Relaxed structures from a DFT study of these cases:
- a bilayer of α-In2Se3 (fourfold side up) on α-In2Se3 (fourfold side down) in AbBcA BaCcB stacking; at -2% biaxial strain, sites lettered from the bottom, anions in capitals
- a bilayer of α-In2Se3 (fourfold side up) on α-In2Se3 (fourfold side down) midway between AbBcA BaCcB and AbBcA CbAaC stacking; at -2% biaxial strain, sites lettered from the bottom, anions in capitals
- a bilayer of α-In2Se3 (fourfold side up) on α-In2Se3 (fourfold side down) in AbBcA AcBbA stacking; at -2% biaxial strain, sites lettered from the bottom, anions in capitals
- a bilayer of α-In2Se3 (fourfold side up) on α-In2Se3 (fourfold side down) sliding from AbBcA BaCcB to AbBcA CbAaC stacking; at -2% biaxial strain, sites lettered from the bottom, anions in capitals
- a bilayer of α-In2Se3 (fourfold side up) on α-In2Se3 (fourfold side down) with its upper layer shifted 1/6 of the cell's long diagonal from AbBcA AcBbA stacking; at -2% biaxial strain, sites lettered from the bottom, anions in capitals
- a bilayer of α-In2Se3 (fourfold side up) on α-In2Se3 (fourfold side down) with its upper layer shifted 5/12 of the cell's long diagonal from AbBcA AcBbA stacking; at -2% biaxial strain, sites lettered from the bottom, anions in capitals

They can include metastable forms, forms that only their symmetry keeps from distorting, and reference structures, such as a clean host or a free molecule. Many lattices were held, and may come from another functional.

A free-standing sheet (2 In and 3 Se atoms), relaxed in r2SCAN+rVV10:
5
Lattice="3.4183 -1.9736 0 3.4183 1.9736 0 0 0 21" pbc="T T F"
Se 0 0 7.072
In 2.279 0 8.362
Se 2.279 0 10.867
In 4.558 0 12.578
Se 0 0 13.928

A free-standing sheet (4 In and 6 Se atoms), relaxed in r2SCAN+rVV10:
10
Lattice="3.4183 -1.9736 0 3.4183 1.9736 0 0 0 31" pbc="T T F"
Se 0 0 6.71
In 2.279 0 8
Se 2.279 0 10.506
In 4.558 0 12.216
Se 0 0 13.568
Se 0 0 17.432
In 4.558 0 18.784
Se 2.279 0 20.494
In 2.279 0 23
Se 0 0 24.29

A free-standing sheet (4 In and 6 Se atoms), relaxed in r2SCAN+rVV10 with the layers' lateral shift held:
10
Lattice="3.4183 -1.9736 0 3.4183 1.9736 0 0 0 31" pbc="T T F"
Se 0.153 0 6.946
In 2.44 0 8.236
Se 2.225 0 10.733
In 4.433 0 12.448
Se 6.701 0 13.8
Se 1.309 0 17.202
In 5.866 0 18.553
Se 3.509 0 20.271
In 3.199 0 22.759
Se 0.93 0 24.05

A free-standing sheet (4 In and 6 Se atoms), relaxed in r2SCAN+rVV10:
10
Lattice="3.4183 -1.9736 0 3.4183 1.9736 0 0 0 31" pbc="T T F"
Se 0 0 7.086
In 2.279 0 8.376
Se 2.279 0 10.882
In 4.558 0 12.592
Se 0 0 13.943
Se 2.279 0 17.057
In 0 0 18.409
Se 4.558 0 20.117
In 4.558 0 22.624
Se 2.279 0 23.914

A free-standing sheet (4 In and 6 Se atoms), relaxed in r2SCAN+rVV10 with the layers' lateral shift held:
10
Lattice="3.4183 -1.9736 0 3.4183 1.9736 0 0 0 31" pbc="T T F"
Se 6.761 0 7.058
In 2.2 0 8.349
Se 2.309 0 10.852
In 4.619 0 12.563
Se 0.064 0 13.914
Se 2.805 0 17.085
In 0.527 0 18.437
Se 5.108 0 20.147
In 5.182 0 22.652
Se 2.9 0 23.942

A free-standing sheet (4 In and 6 Se atoms), relaxed in r2SCAN+rVV10 with the layers' lateral shift held:
10
Lattice="3.4183 -1.9736 0 3.4183 1.9736 0 0 0 31" pbc="T T F"
Se 6.822 0 7.018
In 2.263 0 8.308
Se 2.284 0 10.814
In 4.569 0 12.524
Se 0.014 0 13.875
Se 3.432 0 17.125
In 1.151 0 18.476
Se 5.703 0 20.186
In 5.681 0 22.692
Se 3.403 0 23.982

A free-standing sheet (2 In and 3 Se atoms), relaxed in r2SCAN+rVV10:
5
Lattice="3.3944 -1.9736 0 3.3944 1.9736 0 0 0 21" pbc="T T F"
Se 0.014 0 7.064
In 2.285 0 8.361
Se 2.25 0 10.865
In 4.511 0 12.58
Se 6.781 0 13.937

A free-standing sheet (2 In and 3 Se atoms), relaxed in r2SCAN+rVV10:
5
Lattice="3.4423 -1.9736 0 3.4423 1.9736 0 0 0 21" pbc="T T F"
Se 6.867 0 7.08
In 2.269 0 8.363
Se 2.308 0 10.868
In 4.608 0 12.576
Se 0.012 0 13.92

A free-standing sheet (2 In and 3 Se atoms), relaxed in rev-vdW-DF2:
5
Lattice="3.4429 -1.9877 0 3.4429 1.9877 0 0 0 21" pbc="T T F"
Se 0 0 7.036
In 2.295 0 8.348
Se 2.295 0 10.883
In 4.591 0 12.592
Se 0 0 13.964

A free-standing sheet (4 In and 6 Se atoms), relaxed in rev-vdW-DF2:
10
Lattice="3.4429 -1.9877 0 3.4429 1.9877 0 0 0 32" pbc="T T F"
Se 0 0 7.178
In 2.295 0 8.49
Se 2.295 0 11.025
In 4.591 0 12.734
Se 0 0 14.11
Se 0 0 17.89
In 4.591 0 19.266
Se 2.295 0 20.975
In 2.295 0 23.51
Se 0 0 24.822

A free-standing sheet (4 In and 6 Se atoms), relaxed in rev-vdW-DF2 with the layers' lateral shift held:
10
Lattice="3.4429 -1.9877 0 3.4429 1.9877 0 0 0 32" pbc="T T F"
Se 0.054 0 7.637
In 2.352 0 8.949
Se 2.276 0 11.484
In 4.547 0 13.192
Se 6.838 0 14.568
Se 2.155 0 17.554
In 6.784 0 18.918
Se 4.011 0 20.832
In 2.122 0 22.757
Se 6.733 0 24.107

A free-standing sheet (4 In and 6 Se atoms), relaxed in rev-vdW-DF2:
10
Lattice="3.4429 -1.9877 0 3.4429 1.9877 0 0 0 32" pbc="T T F"
Se 0 0 7.576
In 2.295 0 8.888
Se 2.295 0 11.424
In 4.591 0 13.132
Se 0 0 14.508
Se 2.295 0 17.491
In 0 0 18.869
Se 4.591 0 20.575
In 4.591 0 23.112
Se 2.295 0 24.424

A free-standing sheet (4 In and 6 Se atoms), relaxed in rev-vdW-DF2 with the layers' lateral shift held:
10
Lattice="3.4429 -1.9877 0 3.4429 1.9877 0 0 0 32" pbc="T T F"
Se 6.789 0 7.559
In 2.194 0 8.871
Se 2.335 0 11.403
In 4.668 0 13.112
Se 0.081 0 14.488
Se 2.822 0 17.511
In 0.529 0 18.888
Se 5.144 0 20.595
In 5.222 0 23.131
Se 2.924 0 24.442

A free-standing sheet (4 In and 6 Se atoms), relaxed in rev-vdW-DF2 with the layers' lateral shift held:
10
Lattice="3.4429 -1.9877 0 3.4429 1.9877 0 0 0 32" pbc="T T F"
Se 6.858 0 7.508
In 2.266 0 8.82
Se 2.307 0 11.356
In 4.612 0 13.064
Se 0.024 0 14.441
Se 3.467 0 17.559
In 1.169 0 18.936
Se 5.749 0 20.644
In 5.709 0 23.18
Se 3.415 0 24.492

A free-standing sheet (2 In and 3 Se atoms), relaxed in rev-vdW-DF2:
5
Lattice="3.4188 -1.9877 0 3.4188 1.9877 0 0 0 21" pbc="T T F"
Se 0.016 0 7.028
In 2.303 0 8.347
Se 2.265 0 10.881
In 4.543 0 12.594
Se 6.828 0 13.972

A free-standing sheet (2 In and 3 Se atoms), relaxed in rev-vdW-DF2:
5
Lattice="3.467 -1.9877 0 3.467 1.9877 0 0 0 21" pbc="T T F"
Se 6.919 0 7.045
In 2.288 0 8.349
Se 2.325 0 10.884
In 4.638 0 12.589
Se 0.009 0 13.955

A free-standing sheet (2 In and 3 Se atoms), relaxed in optB86b-vdW:
5
Lattice="3.4349 -1.9831 0 3.4349 1.9831 0 0 0 21" pbc="T T F"
Se 0 0 7.035
In 2.29 0 8.35
Se 2.29 0 10.882
In 4.58 0 12.591
Se 0 0 13.966

A free-standing sheet (4 In and 6 Se atoms), relaxed in optB86b-vdW:
10
Lattice="3.4349 -1.9831 0 3.4349 1.9831 0 0 0 32" pbc="T T F"
Se 0 0 7.178
In 2.29 0 8.493
Se 2.29 0 11.026
In 4.58 0 12.735
Se 0 0 14.113
Se 0 0 17.887
In 4.58 0 19.265
Se 2.29 0 20.974
In 2.29 0 23.507
Se 0 0 24.822

A free-standing sheet (4 In and 6 Se atoms), relaxed in optB86b-vdW with the layers' lateral shift held:
10
Lattice="3.4349 -1.9831 0 3.4349 1.9831 0 0 0 32" pbc="T T F"
Se 0.058 0 7.632
In 2.351 0 8.947
Se 2.268 0 11.479
In 4.533 0 13.187
Se 6.819 0 14.566
Se 2.153 0 17.559
In 6.77 0 18.926
Se 4.011 0 20.838
In 2.111 0 22.757
Se 6.71 0 24.11

A free-standing sheet (4 In and 6 Se atoms), relaxed in optB86b-vdW:
10
Lattice="3.4349 -1.9831 0 3.4349 1.9831 0 0 0 32" pbc="T T F"
Se 0 0 7.572
In 2.29 0 8.887
Se 2.29 0 11.42
In 4.58 0 13.129
Se 0 0 14.507
Se 2.29 0 17.492
In 0 0 18.872
Se 4.58 0 20.579
In 4.58 0 23.113
Se 2.29 0 24.429

A free-standing sheet (4 In and 6 Se atoms), relaxed in optB86b-vdW with the layers' lateral shift held:
10
Lattice="3.4349 -1.9831 0 3.4349 1.9831 0 0 0 32" pbc="T T F"
Se 6.762 0 7.554
In 2.178 0 8.869
Se 2.336 0 11.398
In 4.665 0 13.108
Se 0.089 0 14.486
Se 2.811 0 17.513
In 0.523 0 18.892
Se 5.128 0 20.6
In 5.216 0 23.132
Se 2.924 0 24.448

A free-standing sheet (4 In and 6 Se atoms), relaxed in optB86b-vdW with the layers' lateral shift held:
10
Lattice="3.4349 -1.9831 0 3.4349 1.9831 0 0 0 32" pbc="T T F"
Se 6.842 0 7.505
In 2.26 0 8.821
Se 2.302 0 11.354
In 4.602 0 13.062
Se 0.024 0 14.441
Se 3.459 0 17.559
In 1.167 0 18.938
Se 5.737 0 20.646
In 5.695 0 23.179
Se 3.407 0 24.495

A free-standing sheet (2 In and 3 Se atoms), relaxed in optB86b-vdW:
5
Lattice="3.4109 -1.9831 0 3.4109 1.9831 0 0 0 21" pbc="T T F"
Se 0.017 0 7.026
In 2.299 0 8.349
Se 2.258 0 10.88
In 4.531 0 12.594
Se 6.812 0 13.974

A free-standing sheet (2 In and 3 Se atoms), relaxed in optB86b-vdW:
5
Lattice="3.459 -1.9831 0 3.459 1.9831 0 0 0 21" pbc="T T F"
Se 6.9 0 7.043
In 2.28 0 8.351
Se 2.321 0 10.883
In 4.629 0 12.588
Se 0.011 0 13.957

A free-standing sheet (4 In and 6 Se atoms), relaxed in LDA:
10
Lattice="3.3792 -1.951 0 3.3792 1.951 0 0 0 31" pbc="T T F"
Se 0 0 6.833
In 2.253 0 8.124
Se 2.253 0 10.62
In 4.506 0 12.292
Se 0 0 13.648
Se 0 0 17.352
In 4.506 0 18.708
Se 2.253 0 20.38
In 2.253 0 22.876
Se 0 0 24.167

A free-standing sheet (4 In and 6 Se atoms), relaxed in LDA with the layers' lateral shift held:
10
Lattice="3.3792 -1.951 0 3.3792 1.951 0 0 0 31" pbc="T T F"
Se 0.147 0 7.082
In 2.405 0 8.374
Se 2.2 0 10.861
In 4.389 0 12.537
Se 6.629 0 13.896
Se 1.257 0 17.105
In 5.758 0 18.464
Se 3.448 0 20.139
In 3.213 0 22.625
Se 0.967 0 23.917

A free-standing sheet (4 In and 6 Se atoms), relaxed in LDA:
10
Lattice="3.3792 -1.951 0 3.3792 1.951 0 0 0 31" pbc="T T F"
Se 0 0 7.262
In 2.253 0 8.554
Se 2.253 0 11.05
In 4.506 0 12.721
Se 0 0 14.081
Se 2.253 0 16.918
In 0 0 18.28
Se 4.506 0 19.949
In 4.506 0 22.446
Se 2.253 0 23.738

A free-standing sheet (4 In and 6 Se atoms), relaxed in LDA with the layers' lateral shift held:
10
Lattice="3.3792 -1.951 0 3.3792 1.951 0 0 0 31" pbc="T T F"
Se 6.671 0 7.231
In 2.162 0 8.523
Se 2.289 0 11.016
In 4.574 0 12.688
Se 0.074 0 14.048
Se 2.782 0 16.951
In 0.531 0 18.312
Se 5.054 0 19.982
In 5.11 0 22.478
Se 2.856 0 23.77

A free-standing sheet (4 In and 6 Se atoms), relaxed in LDA with the layers' lateral shift held:
10
Lattice="3.3792 -1.951 0 3.3792 1.951 0 0 0 31" pbc="T T F"
Se 6.735 0 7.19
In 2.229 0 8.482
Se 2.262 0 10.978
In 4.523 0 12.649
Se 0.021 0 14.009
Se 3.4 0 16.991
In 1.144 0 18.351
Se 5.641 0 20.022
In 5.608 0 22.518
Se 3.356 0 23.81

A free-standing sheet (2 In and 3 Se atoms), relaxed in LDA:
5
Lattice="3.3555 -1.951 0 3.3555 1.951 0 0 0 21" pbc="T T F"
Se 0.001 0 7.085
In 2.245 0 8.385
Se 2.23 0 10.879
In 4.47 0 12.556
Se 0.002 0 13.915

A free-standing sheet (2 In and 3 Se atoms), relaxed in LDA:
5
Lattice="3.4029 -1.951 0 3.4029 1.951 0 0 0 21" pbc="T T F"
Se 6.802 0 7.104
In 2.257 0 8.387
Se 2.277 0 10.882
In 4.544 0 12.551
Se 0 0 13.896

A free-standing sheet (4 In and 6 Se atoms), relaxed in r2SCAN+rVV10 with the layers' lateral shift held:
10
Lattice="3.4183 -1.9736 0 3.4183 1.9736 0 0 0 31" pbc="T T F"
Se 3.412 1.858 6.993
In 2.272 -0.122 8.284
Se 2.279 0.044 10.784
In 4.563 0.095 12.497
Se 3.427 -1.875 13.848
Se 3.427 0.395 17.152
In 1.145 0.398 18.503
Se 5.697 0.449 20.216
In 5.69 0.615 22.716
Se 3.412 0.609 24.007
